Relaxed crystal structures

BaCuGa3 (I4mm), relaxed in r2SCAN:
{"group": "I4mm", "cell": {"a": 4.407, "c": 10.955}, "sites": [["Ba", "2a", 0, 0, 0], ["Cu", "2a", 0, 0, 0.6299], ["Ga", "2a", 0, 0, 0.3881], ["Ga", "4b", 0, 0.5, 0.245]]}

BaCu2Zn3 (P6/mmm), relaxed in r2SCAN:
{"group": "P6/mmm", "cell": {"a": 5.672, "c": 3.991}, "sites": [["Ba", "1a", 0, 0, 0], ["Cu", "2c", "1/3", "2/3", 0], ["Zn", "3g", 0.5, 0, 0.5]]}

Ba2CuHg (Fm-3m), relaxed in r2SCAN:
{"group": "Fm-3m", "cell": {"a": 8.125}, "sites": [["Ba", "8c", 0.25, 0.25, 0.25], ["Cu", "4a", 0, 0, 0], ["Hg", "4b", 0.5, 0.5, 0.5]]}

BaCuIn6 (P4/mmm), relaxed in r2SCAN:
{"group": "P4/mmm", "cell": {"a": 4.865, "c": 8.945}, "sites": [["Ba", "1a", 0, 0, 0], ["Cu", "1b", 0, 0, 0.5], ["In", "2h", 0.5, 0.5, 0.156], ["In", "4i", 0, 0.5, 0.3381]]}

BaCuZn2 (R-3m), relaxed in r2SCAN:
{"group": "R-3m", "cell": {"a": 4.304, "c": 17.524}, "sites": [["Ba", "3b", 0, 0, 0.5], ["Zn", "6c", 0, 0, 0.3107], ["Cu", "3a", 0, 0, 0]]}

Ba2PtCu (P63/mmc), relaxed in PBEsol:
{"group": "P6_3/mmc", "cell": {"a": 4.441, "c": 16.332}, "sites": [["Ba", "4f", "1/3", "2/3", 0.1289], ["Cu", "2b", 0, 0, 0.25], ["Pt", "2d", "1/3", "2/3", 0.75]]}

Ba2Cu2Ga (R-3m), relaxed in r2SCAN:
{"group": "R-3m", "cell": {"a": 4.317, "c": 28.883}, "sites": [["Ba", "6c", 0, 0, 0.2394], ["Cu", "6c", 0, 0, 0.3462], ["Ga", "3a", 0, 0, 0]]}
